Relaxed structures: Fm-3m ScN(100) on P-3m1 MgBr2(0001)

6 cells of ScN(100) on 5 of MgBr2(0001), with [01-1] along [1-100]; the film is strained by +4.0% and +0.1% in the plane and −0.7% along its normal. The learned potential PET-MAD placed the film on the substrate, for up to three pairs of terminations. DFT then relaxed up to 6 Å on each side of the interface, with the rest of the substrate held and the rest of the film rigid, and the same atoms of each slab alone.

The interface (30 Br, 15 Mg, 60 N and 60 Sc atoms), relaxed in r2SCAN+rVV10:
165
Lattice="0 6.6227 0 -9.5591 -3.3114 0 0 0 51.84" pbc="T T F"
Br -7.645 -2.206 6.698
Br -9.557 1.105 6.698
Br -5.733 1.105 6.698
Br -1.91 1.105 6.698
Br -3.821 4.416 6.698
Mg -7.647 0.002 8.201
Mg -3.823 0.002 8.201
Mg 0 0.002 8.201
Mg -5.735 3.314 8.201
Mg -1.912 3.314 8.201
Br -9.557 -1.103 9.696
Br -5.733 -1.103 9.696
Br -7.645 2.209 9.696
Br -3.821 2.209 9.696
Br -1.909 5.52 9.696
Br -7.647 -2.208 12.956
Br -5.735 1.104 12.956
Br -1.912 1.104 12.956
Br -3.824 4.415 12.956
Br 0 4.415 12.956
Mg -7.647 0 14.453
Mg -3.824 0 14.453
Mg 0 0 14.453
Mg -5.735 3.311 14.453
Mg -1.912 3.311 14.453
Br -5.735 -1.104 15.951
Br -7.647 2.208 15.951
Br -3.824 2.208 15.951
Br 0 2.208 15.951
Br -1.912 5.519 15.951
Br -7.657 -2.196 19.119
Br -9.548 1.115 19.12
Br -5.727 1.118 19.112
Br -1.917 1.118 19.112
Br -3.823 4.425 19.124
Mg -7.639 0.013 20.611
Mg -3.822 0.014 20.61
Mg -0.006 0.013 20.611
Mg -5.739 3.322 20.615
Mg -1.907 3.322 20.615
Br -5.747 -1.103 22.101
Br -7.63 2.21 22.108
Br -3.821 2.211 22.112
Br -0.015 2.211 22.109
Br -1.9 5.52 22.1
N -8.572 -2.773 25.283
Sc -6.976 -1.12 25.296
Sc -3.792 -1.12 25.303
N -8.571 0.538 25.283
N -5.385 0.541 25.284
N -2.199 0.541 25.284
Sc -6.982 2.192 25.288
Sc -3.793 2.191 25.285
Sc -0.604 2.191 25.288
N -5.385 3.847 25.284
N -2.199 3.847 25.284
Sc -0.61 5.502 25.297
Sc -8.572 -2.775 27.442
N -6.979 -1.119 27.435
N -3.792 -1.119 27.435
Sc -8.572 0.536 27.442
Sc -5.386 0.541 27.442
Sc -2.199 0.541 27.442
N -6.979 2.193 27.438
N -3.792 2.193 27.44
N -0.606 2.192 27.438
Sc -5.386 3.844 27.442
Sc -2.199 3.844 27.442
N -0.606 5.504 27.435
N -8.572 -2.774 29.669
Sc -6.978 -1.119 29.665
Sc -3.792 -1.119 29.665
N -8.572 0.537 29.669
N -5.386 0.537 29.669
N -2.199 0.536 29.669
Sc -6.98 2.192 29.665
Sc -3.792 2.192 29.665
Sc -0.605 2.192 29.665
N -5.386 3.849 29.669
N -2.199 3.849 29.669
Sc -0.607 5.504 29.665
Sc -8.572 -2.774 31.88
N -6.979 -1.119 31.88
N -3.792 -1.119 31.88
Sc -8.572 0.537 31.88
Sc -5.386 0.537 31.88
Sc -2.199 0.537 31.88
N -6.979 2.193 31.88
N -3.792 2.193 31.88
N -0.606 2.193 31.88
Sc -5.386 3.848 31.88
Sc -2.199 3.848 31.88
N -0.606 5.504 31.88
N -8.572 -2.774 34.117
Sc -6.979 -1.119 34.117
Sc -3.792 -1.119 34.117
N -8.572 0.537 34.117
N -5.386 0.537 34.117
N -2.199 0.537 34.117
Sc -6.979 2.193 34.117
Sc -3.792 2.193 34.117
Sc -0.606 2.193 34.117
N -5.386 3.848 34.117
N -2.199 3.848 34.117
Sc -0.606 5.504 34.117
Sc -8.572 -2.774 36.354
N -6.979 -1.119 36.354
N -3.792 -1.119 36.354
Sc -8.572 0.537 36.354
Sc -5.386 0.537 36.354
Sc -2.199 0.537 36.354
N -6.979 2.193 36.354
N -3.792 2.193 36.354
N -0.606 2.193 36.354
Sc -5.386 3.848 36.354
Sc -2.199 3.848 36.354
N -0.606 5.504 36.354
N -8.572 -2.774 38.591
Sc -6.979 -1.119 38.591
Sc -3.792 -1.119 38.591
N -8.572 0.537 38.591
N -5.386 0.537 38.591
N -2.199 0.537 38.591
Sc -6.979 2.193 38.591
Sc -3.792 2.193 38.591
Sc -0.606 2.193 38.591
N -5.386 3.848 38.591
N -2.199 3.848 38.591
Sc -0.606 5.504 38.591
Sc -8.572 -2.774 40.828
N -6.979 -1.119 40.828
N -3.792 -1.119 40.828
Sc -8.572 0.537 40.828
Sc -5.386 0.537 40.828
Sc -2.199 0.537 40.828
N -6.979 2.193 40.828
N -3.792 2.193 40.828
N -0.606 2.193 40.828
Sc -5.386 3.848 40.828
Sc -2.199 3.848 40.828
N -0.606 5.504 40.828
N -8.574 -2.776 43.047
Sc -6.976 -1.119 43.032
Sc -3.79 -1.119 43.032
N -8.574 0.536 43.047
N -5.387 0.536 43.047
N -2.201 0.536 43.047
Sc -6.976 2.193 43.032
Sc -3.79 2.193 43.032
Sc -0.604 2.193 43.032
N -5.387 3.847 43.047
N -2.201 3.847 43.047
Sc -0.604 5.504 43.032
Sc -8.572 -2.776 45.177
N -6.979 -1.121 45.208
N -3.793 -1.121 45.208
Sc -8.572 0.536 45.177
Sc -5.386 0.536 45.177
Sc -2.199 0.536 45.177
N -6.979 2.191 45.208
N -3.793 2.191 45.208
N -0.607 2.191 45.208
Sc -5.386 3.847 45.177
Sc -2.199 3.847 45.177
N -0.607 5.502 45.208

The strained slab of Fm-3m ScN(100) alone (60 N and 60 Sc atoms), relaxed in r2SCAN+rVV10:
120
Lattice="0 6.6227 0 -9.5591 -3.3114 0 0 0 33.6" pbc="T T F"
N -8.573 -2.771 6.831
Sc -6.978 -1.116 6.84
Sc -3.791 -1.118 6.84
N -8.572 0.54 6.831
N -5.386 0.54 6.831
N -2.199 0.54 6.831
Sc -6.977 2.195 6.84
Sc -3.792 2.194 6.84
Sc -0.605 2.194 6.84
N -5.386 3.851 6.831
N -2.2 3.852 6.831
Sc -0.605 5.506 6.84
Sc -8.571 -2.772 8.99
N -6.978 -1.116 8.983
N -3.792 -1.116 8.983
Sc -8.571 0.539 8.99
Sc -5.385 0.539 8.99
Sc -2.199 0.539 8.99
N -6.978 2.195 8.983
N -3.792 2.195 8.983
N -0.606 2.195 8.983
Sc -5.385 3.851 8.99
Sc -2.199 3.85 8.99
N -0.606 5.506 8.983
N -8.572 -2.772 11.214
Sc -6.978 -1.117 11.214
Sc -3.792 -1.117 11.214
N -8.572 0.54 11.214
N -5.385 0.54 11.214
N -2.199 0.54 11.214
Sc -6.978 2.195 11.214
Sc -3.792 2.195 11.214
Sc -0.605 2.195 11.214
N -5.385 3.851 11.214
N -2.199 3.851 11.214
Sc -0.605 5.506 11.214
Sc -8.572 -2.772 13.426
N -6.978 -1.116 13.426
N -3.792 -1.116 13.426
Sc -8.572 0.539 13.426
Sc -5.385 0.539 13.426
Sc -2.199 0.539 13.426
N -6.978 2.195 13.426
N -3.792 2.195 13.426
N -0.606 2.195 13.426
Sc -5.385 3.851 13.426
Sc -2.199 3.851 13.426
N -0.606 5.506 13.426
N -8.572 -2.772 15.663
Sc -6.978 -1.116 15.663
Sc -3.792 -1.116 15.663
N -8.572 0.539 15.663
N -5.385 0.539 15.663
N -2.199 0.539 15.663
Sc -6.978 2.195 15.663
Sc -3.792 2.195 15.663
Sc -0.606 2.195 15.663
N -5.385 3.851 15.663
N -2.199 3.851 15.663
Sc -0.606 5.506 15.663
Sc -8.572 -2.772 17.9
N -6.978 -1.116 17.9
N -3.792 -1.116 17.9
Sc -8.572 0.539 17.9
Sc -5.385 0.539 17.9
Sc -2.199 0.539 17.9
N -6.978 2.195 17.9
N -3.792 2.195 17.9
N -0.606 2.195 17.9
Sc -5.385 3.851 17.9
Sc -2.199 3.851 17.9
N -0.606 5.506 17.9
N -8.572 -2.772 20.137
Sc -6.978 -1.116 20.137
Sc -3.792 -1.116 20.137
N -8.572 0.539 20.137
N -5.385 0.539 20.137
N -2.199 0.539 20.137
Sc -6.978 2.195 20.137
Sc -3.792 2.195 20.137
Sc -0.606 2.195 20.137
N -5.385 3.851 20.137
N -2.199 3.851 20.137
Sc -0.606 5.506 20.137
Sc -8.572 -2.772 22.373
N -6.978 -1.116 22.373
N -3.792 -1.116 22.373
Sc -8.572 0.539 22.373
Sc -5.385 0.539 22.373
Sc -2.199 0.539 22.373
N -6.978 2.195 22.373
N -3.792 2.195 22.373
N -0.606 2.195 22.373
Sc -5.385 3.851 22.373
Sc -2.199 3.851 22.373
N -0.606 5.506 22.373
N -8.573 -2.773 24.593
Sc -6.976 -1.116 24.578
Sc -3.789 -1.116 24.578
N -8.573 0.538 24.593
N -5.387 0.538 24.593
N -2.2 0.538 24.593
Sc -6.976 2.195 24.578
Sc -3.789 2.195 24.578
Sc -0.603 2.195 24.578
N -5.387 3.849 24.593
N -2.2 3.849 24.593
Sc -0.603 5.506 24.578
Sc -8.571 -2.773 26.724
Sc -8.571 0.538 26.724
Sc -5.385 0.538 26.724
Sc -2.199 0.538 26.724
Sc -5.385 3.849 26.724
Sc -2.199 3.849 26.724
N -6.979 -1.118 26.753
N -3.792 -1.118 26.753
N -6.979 2.193 26.753
N -3.792 2.193 26.753
N -0.606 2.193 26.753
N -0.606 5.504 26.753
